Relaxed point defects in ZnGeO3 (R-3)

Each is one defect in a periodic cell, named by the atoms that it adds and removes. Nearby atoms may have rearranged, and its site needn't be the most stable one. Unless it was free, the lattice is the bulk crystal's, which may come from another functional.

One interstitial F atom (FGe16O48Zn16, charge +1), loosely relaxed in r2SCAN:
81
Lattice="-4.9664 -8.602 0 -9.9327 0 0 -4.9664 -2.8673 -9.2344" pbc="T T T"
Ge -14.915 -8.6 -9.113
Ge -9.94 -8.603 -9.062
Ge -12.446 -4.314 -9.098
Ge -7.453 -4.307 -9.127
O -13.91 -9.89 -8.184
O -16.523 -8.802 -8.169
O -11.588 -8.76 -8.18
O -14.272 -7.102 -8.187
O -9.271 -7.094 -8.171
O -11.449 -5.622 -8.203
O -6.498 -5.628 -8.192
O -14.068 -4.495 -8.178
O -9.081 -4.516 -8.234
O -6.782 -2.806 -8.24
O -8.982 -9.925 -8.139
O -11.825 -2.813 -8.147
Zn -9.971 -2.838 -7.736
Zn -7.435 -7.201 -7.38
Zn -12.453 -7.106 -7.39
Zn -5.002 -2.897 -7.363
Zn -12.349 -9.845 -6.569
Zn -14.971 -5.756 -6.496
Zn -9.87 -5.814 -6.543
Zn -17.457 -10.049 -6.433
O -9.309 -3.356 -5.956
F -11.201 -4.363 -5.849
O -10.597 -10.105 -5.669
O -13.346 -8.421 -5.664
O -8.358 -8.397 -5.672
O -15.94 -7.271 -5.657
O -10.962 -7.281 -5.694
O -7.954 -2.934 -5.737
O -13.202 -5.861 -5.635
O -8.122 -5.782 -5.63
O -5.777 -4.171 -5.59
O -13.439 -3.006 -5.629
O -15.717 -10.04 -5.534
Ge -9.977 -8.59 -4.763
Ge -14.965 -8.56 -4.732
Ge -12.621 -4.383 -4.684
Ge -7.388 -4.355 -4.662
Ge -12.47 -7.199 -4.469
Ge -7.507 -7.178 -4.449
Ge -5.004 -2.848 -4.437
Ge -10.036 -2.757 -4.346
O -11.481 -8.494 -3.566
O -9.141 -7.333 -3.552
O -11.813 -5.688 -3.559
O -8.995 -4.117 -3.597
O -11.626 -3.129 -3.591
O -6.524 -8.457 -3.496
O -14.082 -7.364 -3.52
O -6.852 -5.699 -3.477
O -4.066 -4.179 -3.461
O -6.586 -3.073 -3.475
O -9.275 -1.339 -3.533
O -4.343 -1.346 -3.547
Zn -9.959 -5.688 -2.798
Zn -7.446 -1.44 -2.753
Zn -2.526 -1.433 -2.779
Zn -5.013 -5.766 -2.728
Zn -9.954 -8.585 -1.877
Zn -14.915 -8.599 -1.811
Zn -12.444 -4.333 -1.781
Zn -7.452 -4.301 -1.774
O -8.133 -8.668 -1.076
O -5.826 -6.972 -1.054
O -8.446 -5.856 -1.085
O -10.595 -4.378 -1.088
O -8.33 -2.686 -1.069
O -3.348 -2.684 -1.11
O -10.924 -1.578 -1.106
O -5.96 -1.536 -1.067
O -13.089 -8.674 -1.049
O -10.814 -7.005 -1.041
O -13.409 -5.868 -1.034
O -5.622 -4.383 -1.047
Ge -7.456 -7.172 -0.183
Ge -9.952 -2.872 -0.154
Ge -4.975 -2.868 -0.187
Ge -12.442 -7.176 -0.125

One interstitial F atom (FGe16O48Zn16, charge +3), loosely relaxed in r2SCAN:
81
Lattice="-4.9664 -8.602 0 -9.9327 0 0 -4.9664 -2.8673 -9.2344" pbc="T T T"
Ge -14.91 -8.585 -9.111
Ge -9.926 -8.588 -9.066
Ge -12.438 -4.308 -9.08
Ge -7.43 -4.3 -9.106
O -6.765 -2.778 -8.251
O -13.885 -9.869 -8.199
O -16.515 -8.809 -8.164
O -11.586 -8.73 -8.203
O -14.263 -7.095 -8.18
O -9.259 -7.092 -8.163
O -6.476 -5.62 -8.179
O -14.058 -4.5 -8.171
O -9.045 -4.511 -8.17
O -8.972 -9.915 -8.149
O -11.42 -5.588 -8.15
O -11.83 -2.799 -8.131
Zn -9.958 -2.84 -7.924
Zn -7.428 -7.197 -7.401
Zn -12.453 -7.074 -7.405
Zn -4.977 -2.889 -7.411
Zn -12.275 -9.767 -6.626
Zn -17.481 -10.07 -6.478
Zn -9.902 -5.855 -6.532
Zn -14.973 -5.766 -6.504
O -9.229 -2.98 -6.014
O -7.906 -2.931 -5.862
O -10.599 -10.122 -5.683
O -13.354 -8.461 -5.654
O -8.361 -8.427 -5.684
O -15.938 -7.3 -5.659
O -10.978 -7.313 -5.697
O -13.183 -5.865 -5.66
F -11.061 -4.269 -5.698
O -8.145 -5.781 -5.639
O -5.854 -4.172 -5.624
O -13.454 -3.033 -5.635
O -15.744 -10.115 -5.509
Ge -9.979 -8.604 -4.758
Ge -14.951 -8.575 -4.717
Ge -12.629 -4.399 -4.676
Ge -7.412 -4.411 -4.614
Ge -12.471 -7.216 -4.464
Ge -7.515 -7.211 -4.467
Ge -5.029 -2.866 -4.445
Ge -10.115 -2.791 -4.239
O -9.056 -4.154 -3.684
O -11.485 -8.513 -3.563
O -9.14 -7.359 -3.561
O -11.826 -5.701 -3.562
O -4.37 -1.373 -3.553
O -6.536 -8.517 -3.531
O -14.089 -7.38 -3.52
O -6.865 -5.743 -3.468
O -4.118 -4.215 -3.499
O -11.705 -3.131 -3.508
O -6.641 -3.086 -3.501
O -9.292 -1.365 -3.526
Zn -9.978 -5.738 -2.773
Zn -5.016 -5.786 -2.711
Zn -7.46 -1.439 -2.724
Zn -2.583 -1.425 -2.72
Zn -9.973 -8.595 -1.888
Zn -14.902 -8.601 -1.796
Zn -12.439 -4.316 -1.765
Zn -7.423 -4.3 -1.708
O -8.145 -8.672 -1.068
O -5.816 -6.96 -1.068
O -8.45 -5.848 -1.11
O -10.586 -4.371 -1.085
O -8.313 -2.685 -1.064
O -3.343 -2.668 -1.075
O -10.915 -1.569 -1.095
O -13.08 -8.677 -1.044
O -10.801 -7.002 -1.041
O -13.402 -5.858 -1.042
O -5.603 -4.364 -1.035
O -5.945 -1.531 -1.03
Ge -7.455 -7.161 -0.218
Ge -9.941 -2.867 -0.154
Ge -4.96 -2.861 -0.154
Ge -12.434 -7.166 -0.142

One interstitial F atom (FGe16O48Zn16, atomic moments summing to 0.9 μB), loosely relaxed in r2SCAN:
81
Lattice="-4.9664 -8.602 0 -9.9327 0 0 -4.9664 -2.8673 -9.2344" pbc="T T T"
Ge -14.925 -8.618 -9.112
Ge -7.463 -4.319 -9.073
Ge -9.99 -8.622 -9.042
Ge -12.451 -4.269 -9.025
O -13.968 -9.95 -8.197
O -8.984 -9.908 -8.162
O -16.545 -8.766 -8.193
O -14.255 -7.121 -8.202
O -6.487 -5.637 -8.176
O -14.085 -4.495 -8.161
O -9.086 -4.511 -8.168
O -6.822 -2.827 -8.175
O -11.611 -8.849 -8.116
O -9.327 -7.108 -8.141
O -11.476 -5.595 -8.116
O -11.817 -2.752 -8.115
Zn -12.432 -7.175 -7.405
Zn -7.481 -7.176 -7.407
Zn -9.952 -2.891 -7.406
Zn -4.983 -2.854 -7.365
Zn -17.366 -10.03 -6.45
Zn -9.914 -5.749 -6.491
Zn -12.385 -10.03 -6.448
Zn -14.881 -5.714 -6.45
O -15.543 -10.085 -5.655
O -10.538 -10.098 -5.715
O -13.253 -8.438 -5.665
O -8.255 -8.356 -5.741
O -15.831 -7.257 -5.661
O -10.882 -7.298 -5.695
O -13.017 -5.851 -5.74
O -8.076 -5.774 -5.681
O -10.747 -4.11 -5.697
O -5.812 -4.093 -5.693
O -13.356 -3.008 -5.74
O -8.413 -2.968 -5.684
Ge -9.876 -8.584 -4.815
Ge -12.382 -4.335 -4.833
Ge -7.432 -4.281 -4.782
Ge -14.872 -8.587 -4.745
Ge -12.38 -7.19 -4.485
Ge -7.413 -7.131 -4.484
Ge -9.923 -2.852 -4.47
Ge -4.889 -2.851 -4.485
O -3.952 -4.306 -3.717
O -4.153 -1.295 -3.719
O -11.382 -8.497 -3.557
O -9.039 -7.327 -3.584
O -11.719 -5.681 -3.59
O -8.93 -4.161 -3.553
O -11.559 -3.067 -3.573
O -6.607 -2.938 -3.634
O -6.442 -8.436 -3.546
O -13.993 -7.356 -3.547
O -6.775 -5.613 -3.541
O -9.28 -1.36 -3.53
Zn -9.907 -5.732 -2.8
Zn -2.414 -1.406 -2.793
Zn -4.946 -5.752 -2.748
Zn -7.465 -1.372 -2.706
F -4.948 -2.863 -2.298
Zn -9.954 -8.585 -1.873
Zn -12.392 -4.375 -1.927
Zn -14.921 -8.606 -1.822
Zn -7.513 -4.328 -1.834
O -8.123 -8.728 -1.083
O -10.838 -6.981 -1.075
O -8.456 -5.901 -1.077
O -13.449 -5.841 -1.066
O -10.582 -4.377 -1.094
O -8.306 -2.669 -1.051
O -10.934 -1.574 -1.069
O -13.11 -8.657 -1.035
O -5.86 -7.013 -1.038
O -3.313 -2.811 -0.979
O -5.779 -4.442 -0.905
O -5.981 -1.429 -0.904
Ge -9.941 -2.885 -0.154
Ge -7.486 -7.206 -0.139
Ge -12.451 -7.149 -0.138
Ge -5.046 -2.887 -0.137

One interstitial F atom (FGe16O48Zn16, charge +2, atomic moments summing to 0.9 μB), loosely relaxed in r2SCAN:
81
Lattice="-4.9664 -8.602 0 -9.9327 0 0 -4.9664 -2.8673 -9.2344" pbc="T T T"
Ge -14.909 -8.588 -9.117
Ge -9.929 -8.593 -9.07
Ge -12.441 -4.309 -9.085
Ge -7.431 -4.303 -9.113
O -6.76 -2.784 -8.264
O -13.888 -9.871 -8.202
O -16.513 -8.806 -8.167
O -11.585 -8.735 -8.208
O -14.264 -7.1 -8.187
O -9.261 -7.094 -8.163
O -11.427 -5.595 -8.159
O -6.481 -5.623 -8.179
O -14.057 -4.5 -8.172
O -9.051 -4.513 -8.18
O -8.977 -9.918 -8.147
O -11.83 -2.805 -8.13
Zn -9.957 -2.841 -7.916
Zn -7.424 -7.2 -7.395
Zn -12.456 -7.086 -7.403
Zn -4.984 -2.896 -7.394
Zn -12.288 -9.787 -6.617
Zn -17.484 -10.067 -6.463
Zn -9.902 -5.861 -6.537
Zn -14.969 -5.761 -6.489
O -9.254 -2.984 -6.005
O -7.906 -2.973 -5.874
O -10.591 -10.123 -5.684
O -13.358 -8.463 -5.653
O -8.362 -8.416 -5.677
O -15.942 -7.289 -5.655
O -10.979 -7.318 -5.698
O -13.172 -5.864 -5.657
F -11.057 -4.304 -5.692
O -8.148 -5.781 -5.64
O -5.824 -4.174 -5.605
O -13.44 -3.036 -5.629
O -15.775 -10.083 -5.482
Ge -9.978 -8.611 -4.76
Ge -14.966 -8.568 -4.713
Ge -12.628 -4.4 -4.667
Ge -7.404 -4.394 -4.637
Ge -12.474 -7.218 -4.467
Ge -7.517 -7.199 -4.459
Ge -5.021 -2.868 -4.443
Ge -10.109 -2.778 -4.266
O -9.047 -4.14 -3.683
O -11.486 -8.513 -3.565
O -9.147 -7.353 -3.56
O -11.827 -5.707 -3.553
O -6.534 -8.478 -3.502
O -14.086 -7.373 -3.522
O -6.871 -5.723 -3.472
O -4.103 -4.204 -3.477
O -11.689 -3.136 -3.514
O -6.633 -3.08 -3.496
O -9.292 -1.358 -3.523
O -4.366 -1.37 -3.547
Zn -9.972 -5.721 -2.786
Zn -5.022 -5.781 -2.725
Zn -7.46 -1.439 -2.734
Zn -2.563 -1.419 -2.743
Zn -9.968 -8.595 -1.894
Zn -14.909 -8.6 -1.793
Zn -12.445 -4.318 -1.766
Zn -7.426 -4.299 -1.732
O -8.144 -8.672 -1.069
O -5.818 -6.957 -1.074
O -8.45 -5.849 -1.115
O -10.587 -4.374 -1.09
O -8.316 -2.687 -1.065
O -3.345 -2.672 -1.079
O -10.913 -1.575 -1.096
O -13.079 -8.675 -1.045
O -10.804 -7.009 -1.037
O -13.402 -5.861 -1.037
O -5.607 -4.363 -1.037
O -5.946 -1.531 -1.033
Ge -7.451 -7.161 -0.214
Ge -4.959 -2.863 -0.158
Ge -12.438 -7.168 -0.134
Ge -9.944 -2.871 -0.149

One interstitial F atom (FGe38O114Zn38, charge -1), relaxed in r2SCAN:
191
Lattice="7.4495 10.0356 4.6172 12.4159 -1.4337 -4.6172 -4.9664 11.4693 -4.6172" pbc="T T T"
O 8.329 8.421 -8.161
O 5.627 10.119 -8.155
O 8.424 11.594 -8.163
Zn 7.464 10.034 -7.383
Zn 4.968 11.467 -6.459
Zn 7.437 7.171 -6.449
Zn 9.936 11.455 -6.447
O 9.054 4.483 -5.686
O 6.467 5.613 -5.684
O 11.384 5.605 -5.746
O 4.309 7.103 -5.681
O 9.261 7.109 -5.672
O 1.627 8.78 -5.681
O 6.588 8.789 -5.667
O 11.56 8.783 -5.672
O 3.998 9.916 -5.68
O 8.959 9.909 -5.668
O 1.837 11.397 -5.686
O 6.795 11.394 -5.673
O 11.763 11.401 -5.673
O 4.113 13.088 -5.692
O 6.479 14.211 -5.677
O 11.419 14.224 -5.67
O 9.078 13.051 -5.641
O 9.144 15.599 -5.528
O 11.716 17.323 -5.527
Ge 9.933 17.202 -4.896
Ge 7.437 4.301 -4.766
Ge 12.394 4.311 -4.825
Ge 0.009 8.598 -4.752
Ge 4.957 8.596 -4.752
Ge 2.49 12.894 -4.768
Ge 12.411 12.909 -4.766
Ge 9.933 8.595 -4.749
Ge 7.442 12.89 -4.747
Ge 12.419 1.441 -4.469
Ge 4.956 5.74 -4.482
Ge 9.918 5.736 -4.484
Ge -2.471 10.038 -4.467
Ge 2.484 10.025 -4.484
Ge 7.443 10.025 -4.466
Ge 12.418 10.028 -4.469
Ge 4.973 14.335 -4.484
Ge 9.914 14.321 -4.407
Ge 12.437 18.63 -4.408
O 13.122 5.615 -3.703
O 8.42 0.115 -3.562
O 10.789 1.249 -3.562
O 8.095 2.931 -3.564
O 13.06 2.959 -3.563
O 5.938 4.423 -3.565
O 10.878 4.402 -3.591
O 8.298 5.549 -3.559
O 3.34 5.555 -3.552
O 0.657 7.234 -3.553
O 5.618 7.231 -3.555
O 10.583 7.23 -3.556
O 3.451 8.717 -3.554
O 13.412 8.715 -3.563
O 0.862 9.854 -3.557
O 3.132 11.534 -3.567
O 13.068 11.536 -3.562
O 0.98 13.015 -3.56
O 5.924 13.01 -3.56
O 3.348 14.148 -3.565
O -1.619 14.152 -3.556
O 13.27 14.154 -3.562
O 5.623 15.838 -3.561
O 15.569 15.83 -3.558
O -1.502 8.723 -3.549
O 8.422 8.715 -3.542
O 5.82 9.842 -3.549
O 10.791 9.847 -3.546
O -1.829 11.54 -3.543
O 8.093 11.515 -3.545
O 10.913 13.004 -3.536
O 8.289 14.093 -3.485
O 10.582 15.839 -3.547
O 8.427 17.324 -3.547
O 13.448 17.337 -3.484
O 10.79 18.447 -3.548
Zn 4.961 2.88 -2.776
Zn 9.926 2.861 -2.788
Zn -2.475 7.169 -2.776
Zn 7.442 7.165 -2.769
Zn 0.004 11.467 -2.778
Zn 4.958 11.463 -2.782
Zn 9.92 11.457 -2.757
Zn 14.894 11.476 -2.781
Zn 2.497 15.766 -2.78
Zn 7.464 15.773 -2.793
Zn 12.407 15.78 -2.795
Zn 9.93 20.055 -2.795
Zn 14.878 2.849 -2.715
Zn 2.484 7.167 -2.711
Zn 12.414 7.193 -2.714
F 14.902 5.733 -2.301
Zn 7.457 4.288 -1.85
Zn 12.388 4.307 -1.899
Zn 14.915 8.618 -1.895
Zn 2.49 12.911 -1.851
Zn 17.367 12.909 -1.86
Zn 0.011 17.179 -1.893
Zn 9.934 17.2 -1.911
Zn 4.971 -0.007 -1.839
Zn 2.488 4.314 -1.821
Zn 0.011 8.592 -1.826
Zn 4.95 8.598 -1.826
Zn 9.922 8.603 -1.835
Zn 7.453 12.914 -1.835
Zn 12.409 12.907 -1.842
Zn 4.969 17.209 -1.838
O 4.111 1.6 -1.055
O 6.49 2.733 -1.069
O 1.511 2.754 -1.054
O -0.663 4.221 -1.079
O 4.355 4.19 -1.128
O 9.287 4.236 -1.07
O 1.625 5.925 -1.071
O 6.609 5.919 -1.076
O 11.574 5.938 -1.052
O 3.989 7.047 -1.069
O 8.958 7.051 -1.054
O 1.835 8.533 -1.071
O 6.79 8.535 -1.053
O 16.735 8.512 -1.054
O 9.068 10.223 -1.051
O 14.033 10.222 -1.059
O 4.126 10.278 -1.13
O 16.406 11.349 -1.07
O 1.501 11.364 -1.079
O 6.491 11.364 -1.057
O 11.434 11.358 -1.056
O 14.242 12.834 -1.073
O 4.32 12.856 -1.071
O 1.622 14.526 -1.069
O 6.593 14.532 -1.067
O 11.553 14.52 -1.06
O 3.99 15.656 -1.073
O 8.963 15.655 -1.063
O 1.837 17.144 -1.058
O 6.796 17.142 -1.061
O 4.117 18.827 -1.055
O 6.477 19.952 -1.05
O 11.731 8.551 -1.024
O 9.28 12.839 -1.049
O 13.902 7.216 -0.912
Ge 4.969 5.712 -0.204
Ge 2.501 10.05 -0.207
Ge 4.97 14.348 -0.15
Ge 2.487 1.44 -0.132
Ge 9.941 5.736 -0.146
Ge 7.442 10.038 -0.134
Ge 12.407 10.049 -0.13
Ge 17.376 10.03 -0.149
Ge 9.931 14.348 -0.132
Ge 2.498 18.639 -0.128
Ge 4.974 2.855 0.134
Ge 4.973 11.482 0.131
Ge 14.893 11.466 0.134
Ge 2.481 15.777 0.136
Ge 7.457 15.777 0.136
Ge 7.442 7.169 0.151
Ge 12.411 7.191 0.211
Ge 9.925 11.48 0.152
Ge 2.483 7.168 0.272
O 3.474 5.687 0.914
O 3.266 8.769 0.915
O 5.65 4.353 1.029
O 3.339 11.317 1.027
O 8.423 5.853 1.058
O 5.807 6.966 1.057
O 10.772 6.986 1.082
O 8.095 8.67 1.072
O 13.028 8.714 1.131
O 5.936 10.162 1.061
O 10.891 10.172 1.073
O 8.301 11.286 1.075
O 13.269 11.306 1.057
O 5.621 12.979 1.056
O 10.577 12.977 1.07
O 3.454 14.461 1.053
O 8.417 14.459 1.063
O 5.825 15.587 1.051
Zn 7.45 12.91 1.844
Zn 4.991 8.597 1.895
Zn 9.926 8.618 1.856
Zn 7.456 10.044 2.782
O 6.506 8.504 3.594
O 9.285 9.975 3.567
O 6.592 11.656 3.562
